Relaxed structures: Fm-3m Pt(111) on I4/mcm W5Si3(110)

5 cells of Pt(111) on 1 of W5Si3(110), with [1-21] along [001]; the film is strained by +2.2% and −2.5% in the plane and +0.3% along its normal. The learned potential PET-MAD placed the film on the substrate, for up to three pairs of terminations. DFT then relaxed up to 6 Å on each side of the interface, with the rest of the substrate held and the rest of the film rigid, and the same atoms of each slab alone.

The interface (Pt30Si12W20), relaxed in r2SCAN+rVV10:
62
Lattice="4.9253 0 0 2.4627 6.785 0 0 0 40.32" pbc="T T F"
Si 1.227 0.006 7.2
Si 3.688 0.001 7.205
W 4.926 2.028 8.311
Si 2.46 3.393 8.3
W 4.921 4.762 8.312
W 2.463 1.05 9.257
W 2.463 5.735 9.257
Si 4.926 1.096 10.643
Si 4.929 5.688 10.643
W 3.695 3.393 10.687
W 6.156 3.393 10.689
W 2.463 0.999 12.009
W 2.466 5.784 12.009
Si 2.463 3.393 12.927
W 4.925 2.029 13.039
W 4.925 4.756 13.039
Si 1.231 0 14.043
Si 3.694 0 14.043
W 2.464 2.035 15.061
W 2.465 4.764 15.074
Si 4.921 3.389 15.155
W 4.923 1.007 16.074
W 4.928 5.761 16.075
Si 2.451 1.065 17.388
W 6.155 3.395 17.442
Si 2.475 5.696 17.435
W 3.708 3.385 17.453
W 4.915 1 18.83
W 4.928 5.783 18.845
W 2.442 2.013 19.629
W 2.497 4.783 19.724
Si 4.952 3.369 19.886
Pt 1.317 0.176 21.163
Pt 4.029 1.653 21.648
Pt 6.204 5.833 21.74
Pt 1.575 3.06 21.829
Pt 3.966 4.359 21.876
Pt 3.079 5.969 23.948
Pt 3.039 0.521 23.99
Pt 5.538 1.853 24.046
Pt 3.108 3.205 24.137
Pt 5.586 4.588 24.121
Pt 4.688 0.538 26.301
Pt 2.249 1.894 26.34
Pt 2.28 4.632 26.349
Pt 4.692 5.982 26.308
Pt 4.747 3.254 26.355
Pt 1.438 0.556 28.582
Pt 3.901 1.913 28.582
Pt 1.438 3.27 28.582
Pt 3.901 4.627 28.582
Pt 6.363 5.984 28.582
Pt 3.07 0.556 30.835
Pt 5.532 1.913 30.835
Pt 3.07 3.27 30.835
Pt 5.532 4.627 30.835
Pt 3.07 5.984 30.835
Pt 4.706 0.558 33.129
Pt 2.244 1.915 33.129
Pt 4.706 3.272 33.129
Pt 2.244 4.629 33.129
Pt 4.706 5.986 33.129

The strained slab of Fm-3m Pt(111) alone (Pt30), relaxed in r2SCAN+rVV10:
30
Lattice="4.9253 0 0 2.4627 6.785 0 0 0 25.6" pbc="T T F"
Pt 1.534 0.569 7.163
Pt 3.997 1.926 7.163
Pt 1.535 3.283 7.163
Pt 3.997 4.64 7.163
Pt 6.459 5.997 7.163
Pt 3.131 0.562 9.445
Pt 5.594 1.919 9.445
Pt 3.132 3.276 9.445
Pt 5.594 4.633 9.445
Pt 3.131 5.99 9.444
Pt 4.751 0.558 11.689
Pt 2.289 1.915 11.689
Pt 4.752 3.272 11.689
Pt 2.289 4.629 11.689
Pt 4.751 5.986 11.689
Pt 1.449 0.551 13.926
Pt 3.911 1.908 13.926
Pt 1.449 3.265 13.926
Pt 3.911 4.622 13.926
Pt 6.374 5.979 13.926
Pt 3.08 0.55 16.179
Pt 5.543 1.907 16.179
Pt 3.08 3.264 16.179
Pt 5.543 4.622 16.179
Pt 3.08 5.978 16.179
Pt 4.717 0.553 18.472
Pt 2.254 1.91 18.472
Pt 4.717 3.267 18.472
Pt 2.254 4.624 18.472
Pt 4.717 5.981 18.472

The interface (Pt30Si12W20), relaxed in r2SCAN+rVV10:
62
Lattice="4.9253 0 0 2.4627 6.785 0 0 0 40.32" pbc="T T F"
Si 1.232 0.001 7.028
Si 2.467 3.392 7.975
W 4.955 2.014 8.083
W 4.89 4.77 8.084
W 2.559 1.022 8.967
W 2.37 5.763 8.968
Si 4.945 1.097 10.378
W 1.239 3.382 10.389
W 3.691 3.404 10.393
Si 4.91 5.69 10.377
W 2.462 1.002 11.72
W 2.466 5.783 11.72
Si 2.463 3.393 12.64
W 4.925 2.029 12.752
W 4.925 4.756 12.752
Si 1.231 0 13.756
Si 3.694 0 13.756
W 2.463 2.029 14.76
W 2.463 4.756 14.76
Si 4.935 3.388 14.881
W 4.927 0.999 15.782
W 4.925 5.772 15.774
Si 2.472 1.081 17.127
W 1.232 3.391 17.179
W 3.705 3.394 17.154
Si 2.438 5.68 17.169
W 4.955 1.084 18.495
W 4.867 5.689 18.483
W 2.511 2.086 19.421
W 2.493 4.744 19.541
Si 4.975 3.384 19.704
Si 6.043 6.768 20.399
Pt 1.245 0.12 20.804
Pt 1.552 2.85 21.729
Pt 4.121 4.299 21.773
Pt 3.994 1.603 21.976
Pt 6.63 5.496 22.16
Pt 0.77 1.582 24.124
Pt 3.245 0.242 24.227
Pt 3.169 2.969 24.188
Pt 5.65 4.268 24.24
Pt 3.321 5.694 24.244
Pt 4.874 0.269 26.481
Pt 2.364 1.617 26.461
Pt 4.817 2.966 26.476
Pt 2.379 4.329 26.488
Pt 4.879 5.692 26.496
Pt 1.557 0.272 28.729
Pt 4.019 1.629 28.729
Pt 1.557 2.986 28.729
Pt 4.019 4.343 28.729
Pt 6.482 5.7 28.729
Pt 3.188 0.271 30.982
Pt 0.726 1.628 30.982
Pt 3.188 2.985 30.982
Pt 5.651 4.342 30.982
Pt 3.188 5.699 30.982
Pt 4.825 0.274 33.275
Pt 2.362 1.631 33.275
Pt 4.825 2.988 33.275
Pt 2.362 4.345 33.275
Pt 4.825 5.702 33.275

The interface (Pt30Si12W20), relaxed in r2SCAN+rVV10:
62
Lattice="4.9253 0 0 2.4627 6.785 0 0 0 40.32" pbc="T T F"
Si 2.461 3.393 7.381
W 4.928 2.128 7.623
W 4.926 4.659 7.623
W 2.466 1.084 8.462
W 2.466 5.706 8.458
Si 4.925 1.072 9.842
W 1.244 3.391 9.827
W 3.686 3.394 9.825
Si 4.929 5.714 9.839
W 2.465 1.014 11.16
W 2.465 5.771 11.161
Si 2.462 3.392 12.106
W 4.926 2.033 12.2
W 4.926 4.754 12.199
Si 1.231 0 13.204
Si 3.694 0 13.204
W 2.463 2.029 14.208
W 2.463 4.756 14.208
Si 4.925 3.393 14.32
W 4.926 1.012 15.22
W 4.926 5.772 15.22
Si 2.467 1.104 16.599
W 1.23 3.391 16.614
W 3.689 3.393 16.597
Si 2.462 5.68 16.599
W 4.928 1.008 17.948
W 4.926 5.775 17.949
Si 4.911 3.392 18.9
W 2.464 2.071 18.99
W 2.462 4.712 18.991
Si 3.695 0.01 19.954
Si 3.695 6.774 19.955
Pt 4.946 2.005 20.799
Pt 4.943 4.778 20.799
Pt 2.474 3.389 21.377
Pt 2.443 0.785 21.79
Pt 2.441 5.994 21.788
Pt 4.014 3.389 23.691
Pt 4.089 0.69 23.946
Pt 1.537 2.071 23.905
Pt 6.462 4.707 23.903
Pt 4.091 6.086 23.943
Pt 3.181 2.051 26.142
Pt 3.175 4.739 26.144
Pt 0.745 0.684 26.195
Pt 5.597 3.394 26.15
Pt 5.667 6.105 26.194
Pt 2.348 0.687 28.416
Pt 4.811 2.044 28.416
Pt 2.348 3.401 28.416
Pt 4.811 4.758 28.416
Pt 2.348 6.115 28.416
Pt 3.98 0.686 30.669
Pt 1.517 2.043 30.669
Pt 3.979 3.4 30.669
Pt 6.442 4.757 30.669
Pt 3.979 6.114 30.669
Pt 0.691 0.688 32.963
Pt 3.154 2.045 32.963
Pt 5.616 3.402 32.963
Pt 3.154 4.759 32.963
Pt 5.616 6.116 32.963
